Relaxed structures: amorphous Ge40As13S31Te16

A learned potential made each cell by melting and quenching, and DFT then relaxed it at 0 K.

A cell of the glass, with its volume free (As12Ge39S30Te16), relaxed in r2SCAN+rVV10:
97
Lattice="13.6584 0 0 0 13.6584 0 0 0 13.6584" pbc="T T T"
Te 7.931 5.624 0.026
S 7.887 9.611 0.223
Ge 3.573 5.913 0.341
Ge 12.95 7.753 0.324
As 0.605 9.933 0.367
Te 9.581 2.092 0.694
Te 3.081 3.165 0.666
Ge 5.679 2.341 0.874
S 10.635 11.171 1.091
Te 6.088 13.375 1.37
S 12.9 0.045 1.72
Ge 5.879 5.691 1.701
Ge 12.763 11.476 1.662
Ge 9.499 9.2 1.884
As 12.754 4.406 2.056
As 1.677 6.846 2.627
As 12.882 6.822 2.607
Ge 1.55 9.311 2.634
Ge 10.681 0.362 2.652
S 9.673 5.428 2.899
Te 3.908 10.247 2.926
Te 6.579 3.469 3.012
S 0.843 3.523 3.194
Te 2.839 0.402 3.421
Te 6.408 7.548 3.485
Ge 7.798 13.612 3.633
Te 7.804 10.828 3.664
Ge 11.205 4.085 3.901
Te 13.485 10.663 4.214
S 10.739 1.98 4.365
Ge 1.469 5.266 4.503
Ge 8.634 6.607 4.486
Ge 4.647 1.689 5.019
Ge 1.43 12.735 5.138
S 3.441 4.452 5.243
S 10.184 8.139 5.162
S 6.027 13.261 5.333
Ge 3.64 9.911 5.531
Ge 9.114 9.996 5.804
S 11.534 5.144 5.858
S 13.54 0.412 6.025
S 8.053 5.139 6.102
S 2.975 7.878 6.09
S 5.677 9.847 6.337
S 10.623 11.593 6.267
Ge 0.003 5.54 6.445
As 2.684 11.714 6.953
S 3.355 1.434 7.147
Ge 2.729 3.623 7.213
Ge 5.098 7.726 7.197
Ge 7.181 13.534 7.288
Ge 0.154 7.89 7.382
S 0.572 3.662 7.649
S 8.215 9.282 7.787
Te 7.118 2.443 7.928
As 9.167 6.027 7.898
As 0.626 10.798 8.002
Ge 9.536 12.608 7.986
Ge 13.448 13.201 8.112
S 11.764 7.905 8.456
S 4.023 4.673 8.665
S 5.579 12.849 8.699
As 11.256 0.531 8.816
As 10.66 4.238 8.869
Ge 4.851 1.348 9.018
S 1.527 7.153 9.143
S 4.519 8.992 9.413
Ge 9.076 10.615 9.35
S 1.251 0.648 9.508
Te 7.069 5.741 9.479
Ge 8.638 1.434 9.988
Ge 11.64 6.248 9.971
S 1.224 10.628 10.206
Ge 0.425 5.709 10.617
Ge 2.928 4.624 10.681
Ge 2.604 8.567 10.84
S 7.333 11.013 10.787
As 9.353 3.675 10.917
Ge 3.161 12.025 10.896
As 10.831 10.008 10.968
Ge 5.961 9.109 11.178
As 11.394 13.507 11.194
Ge 10.131 7.708 11.399
Ge 0.153 0.523 11.463
S 7.007 0.891 11.65
Te 3.714 2.197 11.62
Ge 7.662 7.189 11.579
S 4.412 5.992 11.766
Ge 10.969 2.187 12.054
Ge 6.362 3.195 12.176
Te 13.43 2.944 12.386
Ge 9.057 11.001 12.535
S 0.804 6.601 12.73
Te 4.305 10.308 12.822
Te 1.793 12.941 13.06
Ge 8.284 13.521 13.351
S 10.781 7.384 13.567

A cell of the glass, with its volume free (As14Ge41S32Te16), relaxed in r2SCAN+rVV10:
103
Lattice="14.0039 0 0 0 14.0039 0 0 0 14.0039" pbc="T T T"
Ge 5.487 1.852 0.132
Ge 5.896 4.368 0.239
Te 5.512 11.817 0.164
Te 6.815 9.398 0.327
S 12.84 11.341 0.929
S 10.963 6.268 1.139
Ge 10.904 12.41 1.128
Ge 8.898 5.702 1.588
Ge 1.812 9.691 1.586
S 3.742 8.495 1.713
Te 11.506 0.878 1.775
Ge 7.275 1.5 1.843
Ge 0.185 13.094 1.892
S 5.032 5.32 2.112
S 0.052 6.4 2.239
S 7.906 7.343 2.778
S 2.099 11.536 2.848
S 1.712 3.333 2.852
Ge 12.024 5.16 2.908
Ge 0.086 8.57 3.042
As 9.664 11.646 3.066
Te 8.656 3.609 3.202
S 5.471 1.889 3.294
Ge 8.149 13.638 3.314
As 1.811 5.463 3.533
Ge 11.636 9.248 3.508
Ge 7.205 10.008 3.498
Ge 6.001 4.036 3.678
As 4.605 9.163 3.703
Te 5.862 12.44 3.879
S 4.897 7.242 4.783
As 13.306 13.587 4.776
Ge 0.888 2.801 4.94
Ge 8.714 7.307 4.885
Ge 11.193 12.288 4.925
Te 11.334 6.933 4.978
Ge 2.854 10.698 5.011
Te 12.233 1.977 5.282
As 8.545 0.866 5.387
S 0.741 5.032 5.472
S 12.054 10.324 5.517
Te 1.214 8.509 5.556
S 8.122 9.335 5.578
Ge 6.053 0.416 5.928
As 5.971 4.064 6.166
Ge 7.866 5.623 6.526
As 2.409 13.47 6.55
Ge 3.519 7.328 6.556
As 9.482 12.946 6.556
Ge 2.494 2.002 6.733
As 9.869 4.228 7.041
As 0.108 12.846 7.089
As 4.069 5.05 7.504
Ge 13.102 1.018 7.746
Te 6.362 12.366 7.74
S 7.287 7.167 8.046
Te 4.422 9.326 8.006
Ge 10.621 0.433 8.146
S 0.767 2.495 8.15
S 12.919 5.546 8.22
As 9.08 2.353 8.487
Te 4.752 1.759 8.642
Ge 3.919 13.211 8.59
Ge 10.795 5.829 8.696
S 10.22 8.003 8.662
Ge 5.828 5.871 9.075
S 1.77 6.917 9.134
Te 12.36 9.092 9.143
S 1.086 10.439 9.474
S 7.057 4.129 9.728
Ge 2.632 8.829 9.844
S 10.057 13.21 9.948
Ge 13.613 6.733 10.14
Ge 7.714 13.419 10.067
S 12.4 2.229 10.377
Ge 10.32 3.053 10.513
Te 7.333 10.656 10.638
Ge 5.423 3.041 10.845
S 10.369 5.249 10.826
Ge 0.013 3.912 10.945
S 13.647 13.06 10.885
S 5.443 6.826 11.044
As 3.545 13.018 11.043
Ge 1.415 11.741 11.298
S 1.517 2.043 11.561
Ge 4.867 11.049 11.77
Ge 12.131 10.051 11.886
S 6.646 1.675 12.13
As 3.553 8.929 12.132
Ge 4.634 5.048 12.199
Ge 0.132 0.499 12.5
S 10.286 8.701 12.594
S 13.819 8.544 12.723
Te 9.638 2.004 12.791
Te 2.254 5.624 12.853
Ge 8.795 10.271 12.877
Ge 1.488 9.97 13.076
S 9.579 12.361 13.315
Ge 12.149 1.723 13.356
Te 13.316 3.999 13.739
S 7.781 5.54 13.7
Ge 1.944 3.057 13.764
S 1.549 13.667 14

A cell of the glass, with its volume free (As12Ge39S30Te16), relaxed in r2SCAN+rVV10:
97
Lattice="13.6903 0 0 0 13.6903 0 0 0 13.6903" pbc="T T T"
S 9.717 2.664 0.036
As 9.177 10.539 0.031
S 5.205 1.919 0.11
Ge 7.492 12.429 0.066
As 7.752 8.479 0.188
S 2.27 12.508 0.228
Ge 2.951 2.382 0.392
S 3.461 4.88 0.4
S 5.463 11.55 0.396
Te 11.991 13.231 0.455
As 0.463 9.116 0.713
Ge 1.631 5.434 1.546
S 7.657 0.262 1.683
Ge 4.754 6.365 1.845
Ge 1.293 11.182 1.79
Te 11.854 8.9 1.929
S 9.601 5.405 2.039
S 12.248 2.76 2.243
Ge 10.068 3.061 2.18
Ge 11.931 6.23 2.191
S 2.506 7.251 2.592
Ge 13.26 12.63 2.752
Ge 9.417 13.046 2.891
S 4.27 0.938 3.359
S 1.367 4.167 3.393
S 5.146 4.741 3.519
S 9.074 8.382 3.487
As 3.139 11.132 3.455
S 0.661 0.666 3.686
Ge 12.703 4.734 4.139
Ge 8.842 6.222 4.113
Ge 2.639 13.42 4.304
Te 9.271 1.807 4.396
Te 7.391 11.775 4.364
Te 11.811 11.415 4.608
Ge 2.219 6.091 4.722
Ge 5.516 2.085 4.89
Ge 6.414 5.992 4.881
S 13.616 6.843 4.866
As 5.564 8.32 4.903
Ge 7.82 9.31 5.068
Te 1.71 9.733 5.142
Ge 12.015 2.189 5.446
S 10.307 5.746 5.654
Ge 11.774 13.453 6.283
Ge 11.641 9.124 6.671
Ge 3.074 13.676 6.754
S 4.552 1.655 6.93
S 6.276 5.122 6.905
Ge 12.742 6.784 7.019
S 4.539 11.94 6.982
Te 1.148 2.952 7.145
Ge 8.838 4.007 7.052
Ge 3.39 10 7.085
As 5.159 8.329 7.328
Ge 7.691 11.618 7.307
S 11.079 2.893 7.548
Ge 3.999 6.041 7.5
Te 8.968 9.05 7.493
Te 9.52 13.494 7.691
S 1.194 7.362 7.78
S 13.331 12.787 7.902
Ge 12.784 4.359 7.967
Ge 1.279 0.635 8.461
S 12.23 9.796 8.811
S 2.224 10.573 8.929
As 7.803 2.378 9.102
As 9.469 5.449 9.081
Ge 0.611 9.019 9.088
Ge 6.222 12.51 9.612
Ge 11.579 6.657 9.94
Ge 11.84 12.624 9.908
As 7.459 6.591 9.954
As 5.828 3.499 10.11
S 12.751 4.65 10.166
Te 4.011 6.069 10.261
Te 5.9 9.86 10.386
S 12.127 1.156 10.632
Te 3.952 13.518 10.575
As 9.28 3.603 10.694
Ge 0.666 1.178 10.921
Ge 3.417 8.551 10.998
Te 9.368 10.408 11.058
S 0.808 8.23 11.17
S 0.082 11.553 11.156
Te 7.83 0.157 11.481
Ge 5.507 1.595 11.648
Te 2.065 3.217 11.551
As 7.271 4.781 11.671
Ge 8.765 7.85 11.666
S 10.619 6.678 12.117
Ge 12.847 9.608 12.24
Ge 0.518 13.141 12.698
Ge 5.753 9.635 13.012
S 3.766 8.66 13.28
Ge 12.069 2.495 13.537
Te 13.257 5.606 13.663

A cell of the glass, with its volume free (As14Ge41S32Te16), relaxed in r2SCAN+rVV10:
103
Lattice="14.007 0 0 0 14.007 0 0 0 14.007" pbc="T T T"
Ge 4.024 9.102 0.022
Ge 10.656 1.832 0.124
S 3.034 0.493 0.176
Te 6.812 8.876 0.447
As 0.539 11.566 0.355
Ge 2.9 12.289 0.533
S 11.803 0.053 0.765
S 8.619 1.312 0.779
S 11.474 3.688 1.066
S 9.802 6.666 1.26
Ge 9.602 8.89 1.29
Te 1.602 5.78 1.399
S 12.855 8.587 1.688
Te 4.964 3.191 1.811
Ge 6.857 5.091 1.835
Ge 9.687 13.533 1.877
Ge 0.718 9.814 2.066
S 3.808 11.613 2.408
Te 0.443 1.377 2.55
Ge 6.344 7.449 2.536
Ge 2.269 7.959 2.729
Ge 12.226 2.724 2.931
S 8.311 4.209 3.213
Ge 3.057 4.452 3.194
Ge 9.885 5.93 3.518
Te 6.676 13.626 3.642
Ge 10.269 9.521 3.835
As 10.631 1.084 3.929
As 4.426 8.137 3.904
S 12.693 4.569 4.129
Ge 3.838 13.337 4.142
As 2.005 2.478 4.292
S 0.441 10.471 4.256
Te 8.08 7.83 4.491
S 9.486 11.488 4.454
As 4.491 5.813 4.731
Ge 7.159 11.051 4.692
Ge 1.008 8.265 4.911
As 12.305 13.75 5.102
Ge 0.15 3.539 5.495
As 9.437 2.528 5.556
Ge 12.396 9.801 5.567
S 3.905 11.589 5.621
S 13.077 7.583 5.687
Ge 7.311 1.036 5.751
Te 5.119 2.492 5.862
Ge 12.944 1.647 6.527
S 2.491 8.541 6.562
S 7.319 5.14 6.72
Ge 3.098 6.365 6.72
S 7.254 11.268 7.022
Ge 6.117 9.221 7.247
Te 10.418 13.413 7.323
Te 13.888 11.266 7.384
Te 1.147 4.866 7.487
As 10.716 2.022 7.632
Ge 3.238 12.211 7.748
S 10.655 6.341 7.813
Ge 6.217 3.572 7.956
Ge 7.287 13.939 8.047
Te 0.927 1.144 8.144
Ge 8.464 6.213 8.279
S 4.931 13.845 8.455
As 4.65 6.585 8.628
S 7.839 8.303 8.789
S 7.556 2.123 8.974
As 10.572 9.902 8.993
S 4.643 4.424 9.332
Te 4.446 10.123 9.263
Ge 11.063 7.578 9.675
As 12.759 10.863 9.673
Ge 11.583 12.997 9.716
S 13.349 7.646 9.918
Ge 2.888 7.92 9.99
Ge 13.438 0.502 10.112
S 12.694 4.241 10.077
S 8.214 5.056 10.135
Ge 7.891 13.113 10.497
Ge 4.069 13.67 10.671
S 3.015 1.829 10.823
S 1.905 5.155 11.161
Ge 13.786 5.844 11.155
Ge 7.506 7.057 11.238
Te 7.206 10.54 11.323
Ge 9.849 10.596 11.259
Ge 12.805 2.461 11.431
S 0.613 13.28 11.615
As 10.178 12.976 11.701
As 10.005 6.767 11.76
S 10.62 2.336 11.961
Te 6.281 0.473 12.144
S 4.204 7.623 12.129
Ge 1.709 1.053 12.407
Te 1.022 9.683 12.574
As 10.571 8.885 12.876
S 4.216 11.259 12.942
Ge 4.885 3.562 13.031
Ge 3.265 5.657 12.959
S 0.21 2.57 13.177
Te 7.286 4.784 13.291
S 13.111 6.156 13.257
Ge 12.934 8.391 13.449
Ge 6.48 12.103 13.603

A cell of the glass, with its volume free (As12Ge39S30Te16), relaxed in r2SCAN+rVV10:
97
Lattice="13.8815 0 0 0 13.8815 0 0 0 13.8815" pbc="T T T"
Te 12.801 1.899 0.135
As 13.499 5.457 0.136
Ge 6.228 3.285 0.185
Te 9.621 0.913 0.307
S 9.894 4.441 0.412
S 6.928 8.215 0.463
S 3.481 1.343 0.561
Ge 2.261 13 0.635
As 11.612 8.465 0.697
S 4.777 4.886 0.83
As 7.546 13.542 1.305
Ge 10.213 6.443 1.436
Te 0.792 10.403 1.459
As 1.31 6.351 1.712
S 10.561 11.584 2.006
Ge 6.788 1.873 2.136
Ge 8.027 7.418 2.243
Ge 12.624 12.743 2.304
Ge 13.433 8.127 2.426
S 1.241 0.257 2.554
Ge 4.487 1.435 2.718
Te 4.405 9.735 2.789
Ge 1.269 2.698 3.044
Te 11.566 5.487 3.533
S 4.515 13.311 3.664
Ge 9.434 13.792 3.695
S 11.657 0.763 3.76
S 3.438 2.991 3.839
Te 8.472 9.515 3.76
As 2.058 10.355 3.773
Te 8.452 2.741 3.906
Ge 11.76 9.544 4.008
Ge 2.336 12.877 4.114
As 6.634 6.303 4.166
S 13.059 11.612 4.433
Ge 4.96 8.103 4.734
S 2.989 6.983 4.884
S 0.38 2.133 5.303
Ge 8.344 7.514 5.453
Ge 11.892 13.274 5.555
Ge 10.616 6.652 5.723
Ge 0.447 4.509 5.891
S 9.772 12.797 5.874
Ge 5.83 4.472 6.144
Ge 1.571 0.346 6.169
Te 11.993 8.67 6.51
Te 6.289 11.817 6.512
As 10.77 2.706 6.724
Ge 8.256 2.118 6.765
Ge 5.579 9.329 6.892
Ge 3.069 6.237 7.001
S 3.521 0.973 7.1
S 2.317 4.158 7.136
S 7.876 4.399 7.17
S 2.508 11.355 7.346
Ge 13.352 13.825 7.503
Ge 10.73 4.984 7.57
S 5.16 6.146 7.672
Ge 4.207 12.788 7.653
Te 7.838 8.421 7.804
S 13.06 5.254 7.979
Ge 3.481 9.546 8.337
Te 1.599 7.812 8.408
Ge 12.085 1.787 8.568
S 13.243 12.003 8.811
S 10.001 11.298 9.574
Ge 13.156 3.725 9.698
S 4.639 13.298 9.784
Ge 9.962 5.359 9.995
S 10.956 0.849 10.258
Ge 11.669 12.62 10.3
S 6.811 10.215 10.414
Te 8.112 3.624 10.583
S 3.393 9.9 10.563
Te 3.421 4.44 10.668
Te 1.427 0.697 10.774
Ge 4.983 11.399 10.873
Ge 8.408 11.621 11.081
Ge 1.199 3.241 11.206
S 11.761 4.643 11.187
Te 9.359 7.639 11.192
S 7.716 13.725 11.208
S 5.46 6.914 11.479
As 0.661 6.635 12.127
Te 12.763 8.494 12.268
As 12.566 11.956 12.49
Ge 7.356 6.815 12.63
As 4.872 1.752 12.664
Ge 3.966 5.848 12.829
Ge 8.044 4.503 13.004
S 4.957 11.899 13.036
Ge 6.354 13.693 13.027
Ge 0.274 13.793 13.018
S 8.947 10.887 13.11
As 0.967 3.448 13.65
As 2.403 7.56 13.693
Ge 10.509 12.36 13.787

A cell of the glass, with its volume free (As14Ge41S32Te16), relaxed in r2SCAN+rVV10:
103
Lattice="14.0945 0 0 0 14.0945 0 0 0 14.0945" pbc="T T T"
S 11.114 2.682 0.013
Ge 8.924 2.016 0.113
Te 4.515 0.951 0.416
As 0.21 3.659 0.419
S 10.093 6.06 0.583
Ge 1.843 12.397 0.876
As 13.301 6.983 0.995
Ge 2.18 4.925 1.167
Ge 12.32 0.558 1.27
Ge 10.966 4.276 1.622
As 0.569 1.625 1.731
As 1.532 7.22 1.955
S 3.64 11.523 1.969
S 8.421 8.786 2.229
Te 13.685 11.935 2.201
As 13.237 4.871 2.273
Ge 10.491 9.759 2.383
As 8.145 1.925 2.47
Ge 4.558 13.499 2.624
Ge 6.12 10.065 2.742
S 7.297 5.573 2.769
S 3.316 3.968 2.861
Ge 12.115 8.011 2.924
As 8.914 13.665 2.872
S 4.966 8.202 3.402
As 10.191 2.829 3.453
Ge 8.575 7.129 3.715
S 2.867 0.207 3.876
S 10.754 6.561 4.027
Ge 6.755 13.108 3.964
Ge 5.243 2.296 4.196
S 10.42 11.019 4.24
As 13.806 9.052 4.378
Ge 6.947 4.181 4.525
S 12.266 0.148 4.822
Ge 2.298 4.16 4.836
S 6.686 11.044 4.811
S 0.408 2.936 4.863
Ge 10.026 0.077 5.113
S 2.05 6.374 5.152
As 9.273 4.087 5.357
Ge 12.124 10.39 5.627
Ge 3.424 12.744 5.569
Ge 5.018 8.164 5.666
S 1.293 11.63 5.68
Ge 0.162 7.251 6.021
Te 6.49 0.642 6.069
Te 7.762 7.734 6.127
As 3.999 3.228 6.278
Ge 8.878 1.904 6.383
Te 5.584 5.385 6.47
Ge 12.577 12.782 6.521
S 12.664 5.787 6.581
Ge 13.704 3.835 6.724
S 11.253 9.159 7.255
Ge 9.117 10.06 7.309
Te 10.044 12.865 7.442
S 12.064 2.543 7.548
Ge 1.589 10.601 7.643
Te 2.808 0.473 7.651
S 3.803 10.686 7.991
Ge 0.25 13.661 8.235
Te 0.962 8.194 8.293
S 1.053 3.67 8.424
Te 8.97 5.044 8.725
Ge 8.632 2.44 8.862
Ge 4.066 12.632 9.065
S 6.302 12.335 9.172
S 0.526 11.684 9.293
Ge 13.315 2.743 9.408
Te 5.485 7.896 9.356
Te 6.142 2.102 9.599
Ge 9.199 9.495 9.921
S 13.766 0.696 10.137
S 10.051 1.602 10.399
Te 5.18 5.411 10.411
Ge 6.745 13.939 10.698
Ge 10.401 5.516 10.814
Te 11.206 7.973 10.784
Te 10.499 11.69 10.802
Ge 7.195 8.682 11.249
Te 12.722 4.411 11.304
As 3.074 10.376 11.311
As 3.081 12.808 11.319
Ge 9.088 13.875 11.389
S 1.774 7.041 12.14
Ge 3.831 6.239 12.426
Ge 5.26 9.852 12.369
S 13.713 10.289 12.575
Ge 5.193 13.324 12.552
Ge 8.963 5.416 12.829
S 7.502 7.177 12.904
S 7.688 3.596 13.139
S 12.734 13.784 13.158
Ge 1.709 10.544 13.355
S 6.216 11.561 13.471
As 8.787 13.825 13.748
Ge 1.695 0.581 13.831
S 4.569 8.031 13.825
S 3.927 4.56 13.852
Ge 12.616 11.713 13.924
Ge 2.245 8.279 14.01
Te 10.245 10.691 14.084
